Relaxed surfaces of BaMg2V2O8 (P-3)

Miller indices refer to the conventional cell with roughly a = 5.6 Å, c = 8.2 Å. A slab's termination, or an adsorbate's site, needn't be the most stable one. Unless it was free, the lattice is the bulk crystal's, which may come from another functional.

A (10-11) slab (3 Ba, 6 Mg, 24 O and 6 V atoms), relaxed in r2SCAN+U:
39
Lattice="5.5875 0 0 2.7937 9.4722 0 0 0 27.4057" pbc="T T F"
O 1.171 0.034 8.181
O 2.847 3.302 8.602
Mg 2.451 1.465 8.829
O 2.439 6.018 9.054
O 3.986 0.276 9.169
V 0.105 0.258 9.475
Ba 5.579 7.173 9.577
V 2.996 4.588 9.706
O 0.735 1.749 10.08
O 4.682 4.775 10.153
O 3.307 8.471 10.55
Mg 5.863 3.453 10.971
O 2.067 4.211 11.128
O 6.534 7.166 12.153
Mg 2.636 8.155 12.331
O 5.16 3.199 12.803
O 5.409 0.454 13.065
O 3.888 6.915 13.137
V 5.538 7.143 13.567
Ba 2.794 4.528 13.703
V 5.637 1.913 13.839
O 1.7 2.141 14.269
O 5.766 8.603 14.341
O 6.015 5.857 14.603
Mg 2.952 0.902 15.074
O 4.64 1.89 15.253
O 3.52 4.845 16.278
Mg 5.312 5.604 16.435
O 2.281 0.586 16.856
O 6.493 4.282 17.252
O 4.853 7.307 17.326
V 2.591 4.469 17.7
Ba 5.596 1.884 17.829
V 5.482 8.799 17.931
O 7.189 8.781 18.237
O 3.148 3.038 18.352
Mg 3.137 7.591 18.577
O 2.74 5.755 18.803
O 4.417 9.023 19.224

A (0001) slab (4 Ba, 8 Mg, 32 O and 8 V atoms), relaxed in r2SCAN+U with the first 26 atoms held:
52
Lattice="5.5875 0 0 0 9.6778 0 0 0 32.086" pbc="T T F"
O 0 3.226 12.193
O 2.794 8.065 12.193
Mg 2.794 1.613 13.672
Mg 0 6.452 13.672
V 0 3.226 13.859
V 2.794 8.065 13.859
O 4.552 1.977 14.443
O 1.599 2.954 14.443
O 5.024 4.747 14.443
O 1.759 6.816 14.443
O 4.393 7.793 14.443
O 2.23 9.586 14.443
Ba 0 0 16.043
Ba 2.794 4.839 16.043
O 3.358 0.092 17.643
O 1.195 1.885 17.643
O 3.829 2.862 17.643
O 0.564 4.931 17.643
O 3.989 6.724 17.643
O 1.035 7.701 17.643
V 2.794 1.613 18.227
V 0 6.452 18.227
Mg 0 3.226 18.414
Mg 2.794 8.065 18.414
O 2.794 1.613 19.893
O 0 6.452 19.893
Ba 5.544 9.669 8.58
O 4.193 7.015 9.278
O 4.157 2.445 9.402
O 1.321 1.982 9.466
O 0.525 4.978 9.497
O 3.186 9.657 9.517
O 1.131 7.727 9.566
V 2.875 1.579 10.09
V 0.023 6.476 10.059
Mg 0.101 3.291 10.259
Mg 2.862 7.905 10.307
O 5.441 6.478 11.739
O 2.875 1.654 11.755
O 5.506 3.185 20.331
O 2.94 8.039 20.347
Mg 2.693 1.547 21.827
Mg 5.519 6.612 21.779
V 5.506 3.26 21.996
V 2.771 8.04 22.027
O 1.662 6.79 22.52
O 1.472 2.857 22.62
O 5.195 4.859 22.569
O 2.269 9.539 22.589
O 4.224 2.394 22.684
O 4.188 7.501 22.808
Ba 2.837 4.847 23.506
